Relaxed structures from a DFT study of interstitial H near the interface of amorphous HfO2 on amorphous SiO2

They can include metastable forms and reference structures, such as a clean host or a free molecule. Learned potentials proposed many of the starting structures, and made any amorphous part.

A periodic cell (HHf40O150Si35, net moment 1 μB), relaxed in r2SCAN:
226
Lattice="11 0 0 0 11 0 0 0 24.3671" pbc="T T T"
O 7.022 3.679 0.047
Hf 3.277 10.905 0.132
Si 7.958 2.358 0.191
Hf 7.947 7.361 0.188
O 1.213 3.444 0.566
O 6.958 1.274 0.928
Hf 4.15 7.717 0.895
O 1.565 0.541 1.138
O 9.278 2.758 1.099
O 1.806 7.557 1.091
Hf 10.496 4.558 1.179
O 6.119 8.103 1.162
O 8.971 8.68 1.423
Hf 7.213 10.069 1.481
O 8.648 5.856 1.582
Hf 10.869 10.511 1.582
O 8.984 0.177 1.803
O 4.02 0.977 1.797
O 3.44 9.498 1.768
Hf 2.39 2.287 1.976
O 0.563 5.719 2.362
O 4.156 3.442 2.517
O 3.653 6.758 2.596
Hf 5.642 1.95 2.683
O 0.218 9.056 2.86
O 5.809 10.788 2.922
O 7.318 3.032 2.981
O 10.98 1.063 3.105
Hf 9.167 1.853 3.137
Hf 1.651 7.496 3.127
O 1.329 3.317 3.349
O 9.747 4.034 3.273
Hf 7.894 4.962 3.299
O 7.511 9.104 3.301
Hf 9.3 8.214 3.386
Hf 3.712 10.486 3.473
Hf 4.077 5.133 3.728
O 6.021 5.52 3.739
O 2.528 1.043 3.806
O 8.126 0.554 4.323
Hf 0.35 4.918 4.34
O 8.357 6.66 4.408
O 10.908 7.067 4.38
O 2.76 8.752 4.361
O 2.188 5.881 4.548
O 5.309 1.665 4.607
Hf 6.625 10.053 4.849
Hf 1.086 1.873 4.947
O 9.965 2.265 5.19
O 4.648 10.167 5.218
O 3.881 3.855 5.326
O 9.294 9.091 5.263
O 6.107 8.137 5.446
O 7.651 4.409 5.514
O 4.454 6.256 5.602
O 0.28 0.093 5.726
O 1.271 3.793 5.796
Hf 6.527 6.198 5.796
Hf 9.188 0.277 6.048
O 10.179 5.261 6.054
Hf 4.064 8.349 6.082
Hf 9.823 7.272 6.179
Hf 4.427 2.169 6.325
O 2.415 1.586 6.585
Hf 9.102 3.559 6.616
Hf 2.723 5.107 6.569
O 7.276 10.604 6.673
O 8.354 1.777 7.137
O 8.065 6.815 7.096
O 0.439 7.985 7.126
O 2.744 9.692 7.333
Hf 0.783 10.021 7.292
O 3.083 7.003 7.393
O 4.877 0.524 7.519
O 5.904 2.857 7.571
O 9.749 10.287 7.768
O 3.406 3.651 7.922
O 5.046 8.699 7.865
O 10.963 3.025 7.998
O 1.249 5.447 8.044
O 5.846 5.756 8.019
Hf 6.751 0.946 8.208
Hf 1.805 2.219 8.457
O 8.767 4.198 8.528
O 0.839 0.457 8.71
Hf 1.663 7.362 8.783
Hf 4.004 10.302 8.915
Hf 7.799 6.026 8.958
Hf 5.101 3.982 9.204
Hf 10.812 4.597 9.252
O 9.787 6.454 9.29
Hf 4.898 7.348 9.324
O 3.299 1.239 9.463
O 0.421 8.918 9.545
O 8.417 1.117 9.633
O 3.175 8.444 9.649
O 6.08 10.41 9.57
Hf 10.044 10.81 9.737
O 6.927 7.575 9.812
O 3.786 5.756 9.874
O 5.952 2.182 10.017
O 6.832 4.631 10.183
O 1.377 3.498 10.259
Hf 7.964 2.927 10.531
O 1.074 6.251 10.514
O 9.047 9.245 10.637
O 9.837 3.679 10.908
Hf 10.421 7.676 10.893
O 3.982 3.612 10.974
Hf 7.041 9.338 10.984
O 10.791 0.865 11.181
O 3.864 10.549 11.232
Hf 4.176 1.637 11.341
O 5.112 8.3 11.283
Hf 2.591 5.036 11.426
Hf 0.272 2.584 11.892
O 9.02 6.633 11.944
O 7.343 10.898 12.12
Si 4.172 9.286 12.187
O 2.369 1.866 12.32
O 7.813 2.461 12.396
O 0.36 8.004 12.566
O 5.402 1.544 12.862
O 1.043 4.341 12.946
Si 6.975 1.2 12.991
O 3.494 5.888 12.97
O 7.282 8.216 12.971
O 2.947 8.678 13.046
Si 8.428 7.085 13.352
O 5.225 9.75 13.37
Si 1.874 1.436 13.838
O 0.344 1.911 13.787
O 2.033 10.87 14.03
Si 0.08 7.672 14.112
Si 6.169 8.682 14.123
O 7.744 5.913 14.224
O 9.665 4.184 14.265
Si 4.33 6.049 14.336
O 9.479 7.86 14.323
Si 0.263 4.6 14.391
O 5.359 7.322 14.368
Si 2.349 9.358 14.406
O 7.422 0.947 14.522
O 5.099 4.636 14.587
O 0.446 6.186 14.584
O 2.825 2.203 14.877
O 1.006 8.672 14.968
Si 8.444 4.79 15.169
O 7.042 9.407 15.275
O 3.438 9.316 15.604
O 3.479 6.313 15.714
Si 7.629 10.895 15.7
O 7.253 3.846 15.768
O 0.743 3.947 15.79
Si 5.632 3.954 15.964
O 9.166 10.976 16.228
O 4.965 2.505 16.277
Si 3.418 2.046 16.369
O 9.203 5.454 16.435
O 0.296 1.5 16.803
O 3.133 0.555 16.899
O 6.742 0.343 16.967
Si 0.907 3.003 17.085
Si 3.368 9.982 17.075
O 5.096 4.883 17.203
Si 4.244 6.276 17.153
O 5.381 7.418 17.332
Si 10.003 0.715 17.407
O 2.507 2.96 17.354
O 4.744 9.862 17.849
Si 8.98 5.764 17.998
O 2.321 9.151 17.993
O 9.166 1.849 18.246
O 7.649 6.593 18.184
Si 6.188 10.431 18.155
O 3.171 6.593 18.325
O 0.178 3.514 18.449
O 7.104 9.117 18.413
Si 6.492 7.615 18.494
O 10.399 10.595 18.514
O 10.221 6.625 18.552
O 8.751 4.394 18.817
Si 9.718 3.142 19.075
Si 2.613 7.947 19.052
O 6.088 0.318 19.472
O 1.281 7.565 19.825
Si 10.717 7.265 19.944
O 5.926 7.299 19.978
Si 10.001 10.278 20.052
O 3.638 8.509 20.194
O 10 8.685 20.279
O 8.546 10.842 20.448
Si 7.115 0.551 20.67
O 9.727 2.886 20.692
O 7.264 2.139 20.803
O 0.111 0.048 20.985
Si 4.753 7.669 21.027
O 10.446 6.199 21.132
O 4.009 6.347 21.569
Si 8.413 2.876 21.657
O 7.845 4.337 22.018
H 2.355 10.185 22.05
O 6.42 10.989 21.994
O 5.4 8.554 22.229
Si 0.647 0.679 22.377
O 2.231 0.035 22.501
O 0.99 2.272 22.475
O 5.195 4.272 22.622
O 2.583 4.355 22.736
Si 10.538 6.485 22.73
Si 3.926 5.28 22.789
O 0.964 7.258 22.94
Si 6.133 9.784 22.992
O 8.578 2.032 23.065
Si 6.687 4.633 23.128
O 9.328 7.416 23.185
Si 1.987 3.067 23.498
O 6.757 6.155 23.552
O 10.491 5.17 23.686
O 2.957 8.889 23.722
O 7.48 9.377 23.8
O 3.108 2.071 24.13
Si 1.452 8.294 24.07
O 3.983 6.091 24.17
O 5.207 10.376 24.187
O 0.406 9.495 24.283

A periodic cell (HHf40O150Si35, net moment 1 μB), relaxed in r2SCAN:
226
Lattice="11 0 0 0 11 0 0 0 24.3671" pbc="T T T"
Hf 3.244 0.06 0.005
O 6.99 3.614 0.088
Si 7.964 2.319 0.212
Hf 7.887 7.319 0.215
O 1.175 3.465 0.56
O 6.971 1.22 0.943
Hf 4.149 7.712 0.904
O 1.779 7.59 1.042
O 1.57 0.6 1.133
O 9.277 2.731 1.126
Hf 10.46 4.552 1.172
O 6.091 8.083 1.215
O 8.915 8.621 1.446
Hf 7.229 10.052 1.501
O 8.62 5.806 1.572
O 3.384 9.505 1.641
Hf 10.906 10.558 1.612
O 9.006 0.149 1.829
O 4.029 1.008 1.767
Hf 2.413 2.331 1.966
O 0.546 5.722 2.342
O 4.18 3.456 2.539
O 3.632 6.741 2.559
Hf 5.644 1.94 2.69
O 0.215 9.056 2.846
O 5.776 10.772 2.898
O 7.319 3.03 2.981
O 10.985 1.062 3.141
Hf 1.625 7.486 3.099
Hf 9.169 1.857 3.159
O 1.332 3.323 3.349
O 9.747 4.033 3.281
Hf 7.889 4.955 3.315
O 7.516 9.148 3.347
Hf 9.295 8.24 3.409
Hf 3.68 10.462 3.379
Hf 4.085 5.143 3.74
O 6.025 5.55 3.737
O 2.55 1.048 3.79
O 8.113 0.572 4.332
Hf 0.353 4.916 4.336
O 2.752 8.733 4.3
O 8.356 6.678 4.407
O 10.909 7.066 4.373
O 2.191 5.881 4.534
O 5.369 1.652 4.626
Hf 1.103 1.869 4.944
Hf 6.571 10.11 4.855
O 9.97 2.268 5.197
O 4.583 10.18 5.168
O 3.894 3.853 5.325
O 9.338 9.101 5.284
O 6.089 8.172 5.441
O 7.649 4.426 5.518
O 4.457 6.266 5.598
O 0.288 0.102 5.74
O 1.28 3.795 5.792
Hf 6.53 6.233 5.791
Hf 9.19 0.271 6.05
O 10.183 5.259 6.051
Hf 4.047 8.365 6.068
Hf 9.835 7.27 6.183
Hf 4.44 2.162 6.321
O 2.428 1.59 6.584
Hf 9.102 3.559 6.615
Hf 2.725 5.103 6.57
O 7.273 10.606 6.673
O 8.356 1.776 7.138
O 8.07 6.832 7.095
O 0.444 7.982 7.131
O 2.744 9.698 7.326
Hf 0.781 10.019 7.302
O 3.064 7.011 7.368
O 4.885 0.516 7.512
O 5.908 2.851 7.575
O 9.748 10.297 7.777
O 3.414 3.651 7.922
O 5.04 8.692 7.853
O 10.972 3.022 7.998
O 1.256 5.441 8.047
O 5.854 5.761 8.015
Hf 6.757 0.947 8.215
Hf 1.815 2.215 8.46
O 8.775 4.198 8.527
O 0.849 0.455 8.719
Hf 1.67 7.358 8.783
Hf 4.009 10.301 8.914
Hf 7.807 6.027 8.953
Hf 5.108 3.981 9.203
Hf 10.819 4.591 9.254
O 9.795 6.452 9.29
Hf 4.908 7.349 9.323
O 3.313 1.236 9.469
O 0.429 8.917 9.541
O 8.425 1.12 9.637
O 3.183 8.443 9.643
O 6.082 10.402 9.569
Hf 10.049 10.811 9.746
O 6.935 7.573 9.813
O 3.792 5.755 9.861
O 5.963 2.179 10.02
O 6.84 4.632 10.18
O 1.387 3.49 10.258
Hf 7.973 2.928 10.537
O 1.082 6.249 10.517
O 9.055 9.238 10.636
O 9.85 3.672 10.909
Hf 10.435 7.676 10.897
O 3.994 3.608 10.972
Hf 7.048 9.333 10.987
O 10.803 0.859 11.19
O 3.876 10.546 11.245
O 5.119 8.297 11.287
Hf 4.195 1.632 11.351
Hf 2.6 5.03 11.42
Hf 0.286 2.578 11.897
O 9.05 6.624 11.954
O 7.362 10.899 12.107
Si 4.191 9.284 12.201
O 2.389 1.861 12.33
O 7.827 2.462 12.401
O 0.377 8.032 12.563
O 5.426 1.534 12.872
O 1.065 4.336 12.94
O 3.515 5.892 12.946
Si 7.002 1.192 12.996
O 7.303 8.206 12.966
O 2.978 8.676 13.078
Si 8.455 7.084 13.36
O 5.257 9.746 13.374
Si 1.891 1.433 13.849
O 0.359 1.902 13.789
O 2.057 10.867 14.046
Si 0.102 7.684 14.107
Si 6.196 8.671 14.124
O 9.681 4.173 14.237
O 7.771 5.915 14.236
Si 4.344 6.045 14.317
O 9.501 7.871 14.325
Si 0.276 4.602 14.38
O 5.38 7.313 14.365
Si 2.379 9.36 14.437
O 7.489 0.92 14.512
O 5.105 4.628 14.57
O 0.456 6.189 14.557
O 2.829 2.205 14.893
O 1.032 8.666 14.981
Si 8.464 4.768 15.158
O 7.079 9.386 15.274
O 3.459 9.328 15.645
O 7.258 3.833 15.749
O 3.475 6.31 15.682
Si 7.641 10.881 15.714
O 0.755 3.96 15.783
Si 5.637 3.957 15.953
O 4.953 2.523 16.297
O 9.147 10.962 16.329
Si 3.407 2.054 16.393
O 9.251 5.391 16.427
O 0.265 1.534 16.815
O 6.671 0.336 16.913
O 3.115 0.562 16.923
Si 0.891 3.029 17.093
Si 4.231 6.283 17.125
Si 3.362 9.991 17.121
O 5.12 4.915 17.177
O 5.325 7.465 17.318
O 2.491 2.973 17.369
Si 10.003 0.741 17.473
O 4.714 9.904 17.946
Si 8.972 5.776 17.965
O 7.627 6.608 18.017
O 2.314 9.13 18.013
Si 6.187 10.451 18.152
O 9.146 1.883 18.283
O 3.146 6.557 18.294
O 0.151 3.562 18.446
Si 6.495 7.626 18.426
O 7.103 9.128 18.37
O 10.184 6.671 18.528
O 10.478 10.68 18.604
O 8.726 4.442 18.839
Si 2.603 7.903 19.049
Si 9.698 3.189 19.095
O 6.191 0.354 19.454
O 1.28 7.496 19.83
O 5.989 7.275 19.929
Si 10.701 7.268 19.933
Si 10.097 10.308 20.143
O 3.652 8.427 20.186
O 10.037 8.701 20.286
O 8.627 10.868 20.505
Si 7.18 0.542 20.688
O 9.729 2.941 20.713
O 7.284 2.13 20.86
Si 4.803 7.598 20.974
O 10.375 6.18 21.093
O 0.171 10.97 21.168
O 4.075 6.266 21.51
Si 1.46 0.904 21.572
Si 8.434 2.876 21.7
O 6.443 10.924 21.965
O 7.823 4.322 22.081
O 5.386 8.492 22.207
O 2.524 0.087 22.485
O 1.015 2.205 22.509
H 2.935 8.994 22.615
O 5.154 4.211 22.681
O 2.537 4.383 22.72
Si 10.418 6.441 22.693
Si 3.91 5.26 22.774
O 0.819 7.258 22.928
Si 6.104 9.744 22.97
O 8.602 2.019 23.098
O 9.2 7.361 23.147
Si 6.647 4.577 23.182
Si 1.948 3.091 23.494
O 6.677 6.093 23.634
O 2.831 8.815 23.565
O 10.417 5.138 23.663
O 7.423 9.342 23.831
O 3.937 6.141 24.112
Si 1.28 8.286 24.057
O 5.109 10.31 24.111
O 3.135 2.198 24.18
O 0.346 9.548 24.289

A periodic cell (HHf40O150Si35, net moment 1 μB), relaxed in r2SCAN:
226
Lattice="11 0 0 0 11 0 0 0 24.3671" pbc="T T T"
O 7.051 3.704 0.053
Hf 3.256 10.891 0.131
Si 7.968 2.368 0.189
Hf 7.966 7.392 0.186
O 1.21 3.443 0.558
O 6.953 1.292 0.921
Hf 4.174 7.726 0.915
O 9.286 2.769 1.105
O 1.783 7.55 1.112
O 1.556 0.539 1.181
Hf 10.504 4.561 1.182
O 6.141 8.117 1.162
O 9.017 8.725 1.405
Hf 7.222 10.095 1.47
O 8.664 5.918 1.62
Hf 10.865 10.496 1.605
O 8.99 0.205 1.77
O 4.018 0.977 1.79
O 3.433 9.498 1.784
Hf 2.391 2.284 1.972
O 0.581 5.699 2.37
O 4.15 3.444 2.516
O 3.655 6.767 2.614
Hf 5.639 1.953 2.679
O 0.218 9.039 2.867
O 5.815 10.789 2.915
O 7.315 3.033 2.982
O 10.956 1.002 3.137
Hf 9.169 1.855 3.138
Hf 1.656 7.489 3.144
O 1.295 3.285 3.339
O 9.74 4.037 3.272
Hf 7.891 4.964 3.304
O 7.524 9.099 3.278
Hf 9.296 8.185 3.367
Hf 3.716 10.493 3.478
Hf 4.08 5.133 3.732
O 6.02 5.521 3.74
O 2.532 1.049 3.811
O 8.126 0.55 4.313
Hf 0.349 4.902 4.345
O 8.349 6.654 4.425
O 10.903 7.049 4.376
O 2.757 8.756 4.373
O 5.296 1.661 4.599
O 2.188 5.869 4.555
Hf 6.635 10.038 4.837
Hf 1.085 1.856 4.954
O 9.966 2.264 5.187
O 9.292 9.077 5.244
O 4.66 10.16 5.215
O 3.887 3.853 5.329
O 6.111 8.128 5.439
O 7.647 4.402 5.514
O 4.455 6.254 5.606
O 0.281 0.083 5.739
O 1.279 3.78 5.792
Hf 6.528 6.192 5.803
Hf 9.19 0.266 6.04
O 10.178 5.251 6.057
Hf 4.066 8.346 6.083
Hf 9.818 7.265 6.173
Hf 4.427 2.163 6.325
O 2.418 1.578 6.588
Hf 9.098 3.551 6.617
Hf 2.726 5.101 6.571
O 7.276 10.596 6.662
O 8.357 1.764 7.131
O 8.066 6.81 7.102
O 0.436 7.973 7.123
O 2.744 9.688 7.336
Hf 0.781 10.007 7.303
O 3.081 6.999 7.392
O 4.878 0.517 7.518
O 5.907 2.848 7.569
O 9.743 10.278 7.765
O 3.409 3.642 7.922
O 5.048 8.691 7.865
O 10.962 3.018 7.995
O 1.251 5.438 8.046
O 5.847 5.748 8.02
Hf 6.753 0.936 8.203
Hf 1.805 2.211 8.458
O 8.764 4.189 8.528
O 0.834 0.452 8.713
Hf 1.664 7.353 8.784
Hf 4.007 10.296 8.916
Hf 7.8 6.018 8.963
Hf 5.101 3.974 9.203
Hf 10.811 4.588 9.251
O 9.786 6.444 9.295
Hf 4.899 7.342 9.327
O 3.298 1.231 9.463
O 0.42 8.912 9.536
O 8.415 1.114 9.631
O 3.176 8.438 9.649
O 6.084 10.403 9.569
Hf 10.039 10.809 9.735
O 6.928 7.568 9.817
O 3.785 5.75 9.87
O 5.951 2.174 10.016
O 6.831 4.624 10.186
O 1.375 3.491 10.256
Hf 7.961 2.919 10.536
O 1.075 6.249 10.517
O 9.046 9.241 10.634
O 9.835 3.673 10.908
Hf 10.42 7.674 10.892
O 3.982 3.606 10.971
Hf 7.041 9.333 10.987
O 10.784 0.86 11.183
O 3.869 10.544 11.231
Hf 4.178 1.632 11.341
O 5.114 8.295 11.284
Hf 2.591 5.03 11.426
Hf 0.271 2.579 11.89
O 9.022 6.635 11.951
O 7.343 10.892 12.125
Si 4.174 9.28 12.188
O 2.369 1.867 12.316
O 7.813 2.453 12.402
O 0.355 8.021 12.561
O 5.402 1.538 12.864
O 1.043 4.341 12.938
Si 6.974 1.193 12.998
O 3.503 5.882 12.964
O 7.28 8.215 12.979
O 2.945 8.673 13.04
Si 8.429 7.088 13.36
O 5.223 9.744 13.373
Si 1.877 1.438 13.835
O 0.346 1.911 13.785
O 2.037 10.87 14.017
Si 0.077 7.682 14.106
Si 6.167 8.68 14.131
O 7.75 5.917 14.237
O 9.667 4.183 14.262
Si 4.334 6.041 14.334
O 9.478 7.87 14.326
Si 0.263 4.606 14.381
O 5.361 7.317 14.377
Si 2.348 9.359 14.398
O 7.418 0.94 14.531
O 5.105 4.629 14.585
O 0.443 6.193 14.565
O 2.827 2.208 14.872
O 1.004 8.679 14.965
Si 8.451 4.789 15.177
O 7.037 9.406 15.287
O 3.437 9.316 15.593
O 3.472 6.301 15.703
Si 7.63 10.892 15.714
O 7.257 3.848 15.777
O 0.755 3.961 15.779
Si 5.633 3.95 15.966
O 9.17 10.974 16.239
O 4.961 2.502 16.28
Si 3.411 2.045 16.368
O 9.23 5.442 16.438
O 0.287 1.521 16.796
O 3.099 0.555 16.887
O 6.758 0.344 16.989
Si 0.905 3.02 17.077
Si 3.352 9.983 17.065
O 5.093 4.884 17.199
Si 4.218 6.262 17.152
Si 9.997 0.74 17.409
O 2.504 2.966 17.352
O 5.327 7.426 17.366
O 4.733 9.889 17.826
Si 8.975 5.794 17.988
O 2.318 9.134 17.978
O 7.63 6.615 18.1
O 9.15 1.887 18.224
Si 6.17 10.443 18.171
O 3.12 6.553 18.305
O 0.17 3.539 18.438
O 7.063 9.118 18.449
Si 6.471 7.607 18.499
O 10.41 10.65 18.541
O 10.194 6.676 18.561
O 8.745 4.436 18.829
Si 2.613 7.927 19.038
Si 9.705 3.174 19.06
O 6.039 0.344 19.479
O 1.284 7.57 19.831
O 5.957 7.24 19.992
Si 10.716 7.3 19.952
O 3.685 8.472 20.134
Si 9.971 10.319 20.068
O 10.023 8.728 20.298
O 8.482 10.823 20.401
Si 7.082 0.571 20.666
O 9.736 2.898 20.674
O 7.276 2.154 20.797
Si 4.774 7.662 21.018
O 10.955 0.138 21.088
O 10.437 6.228 21.136
Si 1.252 0.98 21.563
O 4.018 6.366 21.604
Si 8.434 2.874 21.656
O 6.401 0.031 22.007
O 7.874 4.339 22.018
O 5.426 8.574 22.196
O 0.984 2.334 22.441
O 5.226 4.29 22.628
Si 10.543 6.495 22.734
O 1.957 10.95 22.684
O 2.614 4.372 22.768
Si 3.956 5.294 22.817
O 0.988 7.232 22.951
Si 6.124 9.805 22.985
O 8.586 2.034 23.067
Si 6.721 4.649 23.125
H 1.222 10.378 23.089
O 9.362 7.458 23.199
Si 1.989 3.078 23.496
O 6.803 6.173 23.542
O 10.47 5.182 23.692
O 3.005 8.841 23.759
O 7.476 9.403 23.795
O 3.099 2.057 24.107
Si 1.493 8.262 24.072
O 4.027 6.085 24.209
O 0.491 9.535 24.228
O 5.192 10.381 24.184

A periodic cell (HHf40O150Si35, charge +1), relaxed in HSE06:
226
Lattice="11 0 0 0 11 0 0 0 24.3671" pbc="T T T"
Hf 3.333 10.736 0.126
Hf 8.049 7.364 0.243
Si 7.866 2.437 0.252
O 6.922 3.771 0.259
O 1.093 3.249 0.587
O 6.882 1.299 0.905
Hf 4.518 7.693 0.89
O 1.396 7.742 1.002
O 9.21 2.815 1.101
Hf 10.5 4.548 1.164
O 1.701 10.932 1.243
O 6.363 8.121 1.358
O 9.087 8.755 1.356
Hf 10.721 10.435 1.402
Hf 7.211 10.12 1.477
O 8.744 5.878 1.585
O 3.932 0.908 1.837
O 3.726 9.276 1.751
O 8.911 0.213 1.864
Hf 2.063 1.905 2.018
O 0.716 5.604 2.303
O 3.693 6.642 2.341
O 0.074 1.21 2.539
O 4.25 3.447 2.55
Hf 5.604 1.969 2.694
O 0.193 9.079 2.858
O 5.82 10.795 2.899
O 7.377 2.975 3.019
Hf 1.629 7.489 3.027
Hf 9.217 1.877 3.114
O 9.822 4.037 3.236
Hf 7.943 4.928 3.345
O 7.621 9.215 3.314
O 1.426 3.198 3.445
Hf 9.358 8.258 3.406
Hf 3.701 10.385 3.445
Hf 4.13 5.111 3.684
O 6.083 5.555 3.703
O 2.429 0.862 3.868
O 8.224 0.578 4.347
Hf 0.474 4.867 4.299
O 10.961 7.016 4.287
O 2.81 8.661 4.263
O 8.398 6.683 4.394
O 2.28 5.869 4.473
O 5.369 1.634 4.636
Hf 6.644 10.138 4.83
Hf 1.229 1.902 5.114
O 10.108 2.244 5.118
O 4.643 10.155 5.171
O 3.994 3.88 5.336
O 9.426 9.062 5.282
O 6.17 8.194 5.428
O 7.736 4.424 5.464
O 4.529 6.295 5.581
O 0.355 0.106 5.756
O 1.387 3.839 5.832
Hf 6.6 6.264 5.755
O 10.268 5.231 5.98
Hf 9.264 0.261 6.055
Hf 9.909 7.226 6.149
Hf 4.121 8.356 6.089
Hf 4.541 2.208 6.363
Hf 9.189 3.558 6.592
Hf 2.832 5.122 6.575
O 2.534 1.622 6.652
O 7.338 10.625 6.655
O 8.455 1.78 7.115
O 8.148 6.805 7.072
O 0.508 7.963 7.11
O 2.797 9.697 7.318
Hf 0.83 9.997 7.322
O 3.156 7.007 7.399
O 4.957 0.538 7.52
O 6.013 2.862 7.604
O 9.808 10.298 7.786
O 3.505 3.671 7.936
O 5.1 8.706 7.853
O 0.048 3.025 7.976
O 1.327 5.447 8.045
O 5.909 5.774 8.04
Hf 6.835 0.945 8.216
Hf 1.881 2.231 8.53
O 8.86 4.245 8.455
O 0.913 0.463 8.714
Hf 1.727 7.356 8.784
Hf 7.86 6.035 8.948
Hf 4.073 10.311 8.912
Hf 5.175 3.991 9.238
Hf 10.87 4.605 9.236
O 9.854 6.461 9.28
Hf 4.956 7.358 9.326
O 3.377 1.244 9.487
O 0.479 8.917 9.522
O 8.475 1.129 9.634
O 3.236 8.46 9.633
O 6.141 10.413 9.559
Hf 10.11 10.831 9.75
O 6.978 7.587 9.803
O 3.857 5.769 9.902
O 6.01 2.192 10.049
O 6.931 4.625 10.173
O 1.423 3.504 10.274
O 1.128 6.25 10.503
Hf 8.004 2.905 10.582
O 9.112 9.271 10.647
O 9.878 3.678 10.88
Hf 10.465 7.683 10.883
O 4.028 3.618 10.982
Hf 7.095 9.339 10.985
O 10.857 0.896 11.176
O 3.922 10.565 11.249
O 5.157 8.329 11.287
Hf 4.212 1.646 11.385
Hf 2.639 5.051 11.431
Hf 0.303 2.611 11.921
O 9.027 6.658 11.887
O 7.36 10.9 12.12
Si 4.218 9.303 12.208
O 2.406 1.898 12.367
O 7.868 2.44 12.438
O 0.402 7.938 12.563
O 5.448 1.558 12.891
Si 7.011 1.185 13.02
O 1.049 4.347 12.988
O 3.516 5.919 12.963
O 7.299 8.216 12.964
O 2.981 8.716 13.067
Si 8.441 7.07 13.308
O 5.259 9.746 13.405
O 0.349 1.913 13.799
Si 1.882 1.459 13.875
O 2.052 10.895 14.049
O 7.731 5.877 14.124
Si 0.099 7.647 14.11
Si 6.202 8.665 14.134
O 9.655 4.178 14.261
Si 4.327 6.066 14.341
O 9.493 7.822 14.286
Si 0.25 4.595 14.43
O 5.385 7.312 14.389
Si 2.356 9.382 14.421
O 7.451 0.907 14.542
O 5.049 4.636 14.604
O 0.455 6.177 14.629
O 2.781 2.24 14.943
O 1.004 8.683 14.942
Si 8.402 4.784 15.119
O 7.082 9.365 15.291
O 3.449 6.348 15.694
O 3.401 9.354 15.659
Si 7.597 10.868 15.738
O 7.204 3.864 15.751
O 0.669 3.948 15.853
Si 5.586 3.979 15.988
Si 3.344 2.089 16.446
O 4.89 2.56 16.363
O 9.131 5.506 16.365
O 9.091 10.992 16.354
O 6.611 0.292 16.933
O 0.195 1.538 16.909
O 3.057 0.591 16.951
Si 4.178 6.313 17.145
Si 3.293 10.021 17.126
Si 0.812 3.035 17.172
O 5.072 4.951 17.204
O 2.414 2.982 17.436
O 5.273 7.489 17.354
Si 9.916 0.751 17.522
Si 8.892 5.814 17.916
O 2.251 9.168 18.03
O 4.625 9.916 17.977
O 7.601 6.704 18.088
Si 6.088 10.472 18.194
O 3.076 6.594 18.304
O 9.071 1.876 18.368
O 0.056 3.564 18.523
O 10.155 6.618 18.499
Si 6.406 7.638 18.494
O 6.969 9.155 18.534
O 10.324 10.63 18.616
O 8.603 4.449 18.72
Si 9.569 3.234 19.117
Si 2.525 7.936 19.051
O 6.058 0.449 19.445
O 1.169 7.602 19.806
O 5.846 7.171 19.948
Si 10.612 7.263 19.892
Si 9.876 10.241 20.116
O 3.553 8.394 20.25
O 9.816 8.634 20.247
O 8.46 10.899 20.516
Si 7.021 0.597 20.701
O 9.456 3.132 20.752
O 7.063 2.183 20.929
Si 4.7 7.542 21.012
O 10.392 6.167 21.071
O 10.989 10.865 21.12
O 3.963 6.191 21.57
Si 8.158 3.044 21.726
O 6.293 10.892 21.949
H 2.276 9.976 22.046
O 7.466 4.457 22.173
O 5.412 8.401 22.21
Si 0.525 0.352 22.541
O 0.776 1.958 22.606
O 2.122 10.747 22.606
O 2.387 4.1 22.684
Si 10.543 6.424 22.658
Si 3.591 5.185 22.781
O 0.973 7.24 22.787
Si 6.162 9.658 22.939
O 8.42 2.207 23.105
O 4.906 4.327 23.105
O 9.307 7.301 23.144
Si 6.44 4.73 23.415
Si 1.804 2.82 23.518
O 10.588 5.149 23.65
O 7.512 9.286 23.74
O 3.141 8.665 23.751
O 10.722 10.752 23.776
O 6.423 6.254 23.931
Si 2.03 7.492 23.947
O 3.172 6.226 24.015
O 2.913 1.812 24.143
O 5.283 10.171 24.215
